Relaxed surfaces of AlCo4Fe (P3m1)

Miller indices refer to the conventional cell with roughly a = 4.0 Å, c = 4.9 Å. A slab's termination, or an adsorbate's site, needn't be the most stable one. Unless it was free, the lattice is the bulk crystal's, which may come from another functional.

A (10-12) slab (5 Al, 20 Co and 5 Fe atoms, net moment 48.3 μB), relaxed in r2SCAN with the first 6 atoms held:
30
Lattice="4.0079 0 0 0 8.5005 0 0 0 22.2108" pbc="T T F"
Co 2.004 1.42 11.117
Co 0 2.838 11.119
Co 2.004 4.225 11.076
Al 0 5.668 11.114
Co 2.004 7.099 11.134
Fe 0 8.48 11.083
Al 0 2.799 6.993
Co 2.004 1.332 7.139
Fe 0 5.665 7.089
Co 0 0.005 7.219
Co 2.004 4.292 7.196
Co 2.004 7.092 7.179
Fe 2.004 2.796 9.048
Al 2.004 0.007 9.131
Co 0 4.247 9.096
Co 2.004 5.673 9.092
Co 0 7.029 9.089
Co 0 1.462 9.15
Co 0 1.38 13.091
Al 2.004 2.842 13.121
Co 0 4.251 13.118
Fe 2.004 5.649 13.097
Co 0 7.129 13.103
Co 2.004 0.002 13.164
Co 0 5.688 15.025
Co 2.004 7 15.014
Co 2.004 1.418 15.058
Fe 0 2.847 15.06
Co 2.004 4.311 15.084
Al 0 8.476 15.246

A (10-12) slab with O added as an adsorbate (10 Al, 40 Co, 10 Fe and 1 O atoms, net moment 98.3 μB), relaxed in r2SCAN with the first 36 atoms held:
61
Lattice="8.0157 0 0 0 8.5005 0 0 0 22.2108" pbc="T T F"
Al 0 2.799 5.743
Al 4.008 2.799 5.743
Fe 0 5.665 5.839
Fe 4.008 5.665 5.839
Co 2.004 1.332 5.889
Co 6.012 1.332 5.889
Co 2.004 4.292 5.946
Co 6.012 4.292 5.946
Co 2.004 7.092 5.929
Co 6.012 7.092 5.929
Co 0 0.005 5.969
Co 4.008 0.005 5.969
Fe 2.004 2.796 7.798
Fe 6.012 2.796 7.798
Co 0 4.247 7.846
Co 4.008 4.247 7.846
Co 2.004 5.673 7.842
Co 6.012 5.673 7.842
Co 0 7.029 7.839
Co 4.008 7.029 7.839
Al 2.004 0.007 7.881
Al 6.012 0.007 7.881
Co 0 1.462 7.9
Co 4.008 1.462 7.9
Co 2.004 4.225 9.826
Co 6.012 4.225 9.826
Fe 0 8.48 9.833
Fe 4.008 8.48 9.833
Co 2.004 1.42 9.867
Co 6.012 1.42 9.867
Co 0 2.838 9.869
Co 4.008 2.838 9.869
Al 0 5.668 9.864
Al 4.008 5.668 9.864
Co 2.004 7.099 9.884
Co 6.012 7.099 9.884
Co 0 1.377 11.823
Fe 2.009 5.642 11.825
Fe 6.007 5.642 11.825
Co 4.008 7.13 11.845
Co 1.996 0.015 11.936
Co 6.02 0.015 11.936
Co 4.008 1.381 11.855
Al 1.996 2.834 11.885
Al 6.019 2.834 11.885
Co 4.008 4.24 11.866
Co 0 4.257 11.861
Co 0 7.125 11.856
Fe 4.007 2.854 13.802
Co 2.022 4.329 13.819
Co 5.994 4.328 13.819
Co 0 5.682 13.778
Co 4.008 5.687 13.772
Co 2.023 6.971 13.751
Co 5.992 6.971 13.75
Co 1.938 1.418 13.871
Co 6.078 1.418 13.871
Fe 0 2.944 13.852
Al 4.008 8.486 13.965
Al 0 8.288 14.085
O 0.001 1.36 14.903

A (10-12) slab with O added as an adsorbate (10 Al, 40 Co, 10 Fe and 1 O atoms, net moment 98.1 μB), relaxed in r2SCAN with the first 36 atoms held:
61
Lattice="8.0157 0 0 0 8.5005 0 0 0 22.2108" pbc="T T F"
Al 0 2.799 5.743
Al 4.008 2.799 5.743
Fe 0 5.665 5.839
Fe 4.008 5.665 5.839
Co 2.004 1.332 5.889
Co 6.012 1.332 5.889
Co 2.004 4.292 5.946
Co 6.012 4.292 5.946
Co 2.004 7.092 5.929
Co 6.012 7.092 5.929
Co 0 0.005 5.969
Co 4.008 0.005 5.969
Fe 2.004 2.796 7.798
Fe 6.012 2.796 7.798
Co 0 4.247 7.846
Co 4.008 4.247 7.846
Co 2.004 5.673 7.842
Co 6.012 5.673 7.842
Co 0 7.029 7.839
Co 4.008 7.029 7.839
Al 2.004 0.007 7.881
Al 6.012 0.007 7.881
Co 0 1.462 7.9
Co 4.008 1.462 7.9
Co 2.004 4.225 9.826
Co 6.012 4.225 9.826
Fe 0 8.48 9.833
Fe 4.008 8.48 9.833
Co 2.004 1.42 9.867
Co 6.012 1.42 9.867
Co 0 2.838 9.869
Co 4.008 2.838 9.869
Al 0 5.668 9.864
Al 4.008 5.668 9.864
Co 2.004 7.099 9.884
Co 6.012 7.099 9.884
Co 0 1.378 11.824
Co 4.008 1.388 11.837
Co 4.008 7.134 11.849
Co 2.011 0.006 11.883
Co 6.005 0.006 11.883
Al 1.996 2.853 11.879
Al 6.02 2.853 11.879
Co 0 4.264 11.859
Co 4.008 4.251 11.893
Fe 2.004 5.637 11.861
Fe 6.012 5.637 11.861
Co 0 7.116 11.867
Co 2.008 7.036 13.747
Co 6.008 7.036 13.747
Co 2.017 1.391 13.781
Co 5.999 1.391 13.781
Fe 0 2.75 13.828
Fe 4.008 2.835 13.812
Co 4.008 5.698 13.768
Co 1.968 4.292 13.899
Co 6.048 4.292 13.899
Co 0 5.823 13.861
Al 0 0.002 13.971
Al 4.008 8.482 13.995
O 0 4.281 14.891

A (10-12) slab (10 Al, 40 Co and 10 Fe atoms, net moment 97.4 μB), relaxed in r2SCAN with the first 36 atoms held:
60
Lattice="8.0157 0 0 0 8.5005 0 0 0 22.2108" pbc="T T F"
Al 0 2.799 5.743
Al 4.008 2.799 5.743
Fe 0 5.665 5.839
Fe 4.008 5.665 5.839
Co 2.004 1.332 5.889
Co 6.012 1.332 5.889
Co 2.004 4.292 5.946
Co 6.012 4.292 5.946
Co 2.004 7.092 5.929
Co 6.012 7.092 5.929
Co 0 0.005 5.969
Co 4.008 0.005 5.969
Fe 2.004 2.796 7.798
Fe 6.012 2.796 7.798
Co 0 4.247 7.846
Co 4.008 4.247 7.846
Co 2.004 5.673 7.842
Co 6.012 5.673 7.842
Co 0 7.029 7.839
Co 4.008 7.029 7.839
Al 2.004 0.007 7.881
Al 6.012 0.007 7.881
Co 0 1.462 7.9
Co 4.008 1.462 7.9
Co 2.004 4.225 9.826
Co 6.012 4.225 9.826
Fe 0 8.48 9.833
Fe 4.008 8.48 9.833
Co 2.004 1.42 9.867
Co 6.012 1.42 9.867
Co 0 2.838 9.869
Co 4.008 2.838 9.869
Al 0 5.668 9.864
Al 4.008 5.668 9.864
Co 2.004 7.099 9.884
Co 6.012 7.099 9.884
Co 0 1.382 11.842
Co 4.008 1.381 11.84
Fe 2.003 5.648 11.847
Fe 6.012 5.648 11.847
Co 2.004 0.005 11.914
Co 6.012 0.005 11.914
Al 2.005 2.845 11.872
Al 6.011 2.844 11.872
Co 0 4.25 11.869
Co 4.008 4.252 11.868
Co 0 7.133 11.853
Co 4.008 7.131 11.852
Co 2.003 1.419 13.807
Co 6.013 1.418 13.807
Fe 0 2.849 13.811
Fe 4.007 2.847 13.808
Co 2.005 4.313 13.839
Co 6.011 4.313 13.839
Co 0 5.69 13.773
Co 4.008 5.691 13.773
Co 2.003 7 13.765
Co 6.012 7 13.765
Al 0 8.473 13.998
Al 4.008 8.475 13.997
